Relaxed point defects in Zr2GeN (P63/mmc)

Each is one defect in a periodic cell, named by the atoms that it adds and removes. Nearby atoms may have rearranged, and its site needn't be the most stable one. Unless it was free, the lattice is the bulk crystal's, which may come from another functional.

One interstitial Co atom (CoGe18N18Zr36), relaxed in r2SCAN with the lattice free:
73
Lattice="4.9578 8.5872 0 4.9578 -8.5872 0 0 0 -13.4856" pbc="T T T"
N 4.959 -8.574 -13.48
N 3.314 -5.715 -13.47
N 6.605 -5.715 -13.47
N 1.655 -2.842 -13.47
N 4.959 -2.849 -13.482
N 8.264 -2.842 -13.47
N 3.301 0.009 -13.47
N 6.618 0.009 -13.47
N 4.959 2.876 -13.39
Zr 4.959 -4.76 -12.226
Zr 3.304 -1.894 -12.226
Zr 6.614 -1.894 -12.226
Zr 1.647 0.963 -12.233
Zr 4.959 0.96 -12.176
Zr 8.272 0.963 -12.233
Zr 3.301 3.833 -12.176
Zr 6.618 3.833 -12.176
Zr 4.959 6.7 -12.233
Ge 4.959 -6.665 -10.119
Ge 3.347 -3.78 -10.119
Ge 6.572 -3.78 -10.119
Ge 4.959 -0.987 -10.119
Ge 1.654 -0.941 -10.119
Ge 8.264 -0.941 -10.119
Ge 3.267 1.898 -10.119
Ge 6.652 1.898 -10.119
Ge 4.959 4.83 -10.119
Zr 4.959 0.96 -8.063
Zr 3.301 3.833 -8.063
Zr 6.618 3.833 -8.063
Zr 4.959 -4.76 -8.013
Zr 3.304 -1.894 -8.013
Zr 6.614 -1.894 -8.013
Zr 1.647 0.963 -8.006
Zr 8.272 0.963 -8.006
Zr 4.959 6.7 -8.006
N 4.959 -8.574 -6.759
N 3.314 -5.715 -6.769
N 6.605 -5.715 -6.769
N 1.655 -2.842 -6.769
N 4.959 -2.849 -6.757
N 8.264 -2.842 -6.769
N 3.301 0.009 -6.769
N 6.618 0.009 -6.769
N 4.959 2.876 -6.849
Zr 3.339 1.94 -5.576
Zr 6.58 1.94 -5.576
Zr 4.959 4.747 -5.576
Zr 4.959 -6.682 -5.451
Zr 3.3 -3.807 -5.518
Zr 6.619 -3.807 -5.518
Zr 1.64 -0.933 -5.451
Zr 4.959 -0.933 -5.518
Zr 8.279 -0.933 -5.451
Co 4.959 -8.574 -3.377
Ge 4.959 -4.639 -3.377
Ge 3.409 -1.954 -3.377
Ge 6.51 -1.954 -3.377
Ge 4.959 0.976 -3.377
Ge 1.94 1.132 -3.377
Ge 7.979 1.132 -3.377
Ge 3.314 3.825 -3.377
Ge 6.605 3.825 -3.377
Ge 4.959 6.362 -3.377
Zr 4.959 -6.682 -1.302
Zr 1.64 -0.933 -1.302
Zr 8.279 -0.933 -1.302
Zr 3.3 -3.807 -1.235
Zr 6.619 -3.807 -1.235
Zr 4.959 -0.933 -1.235
Zr 3.339 1.94 -1.177
Zr 6.58 1.94 -1.177
Zr 4.959 4.747 -1.177
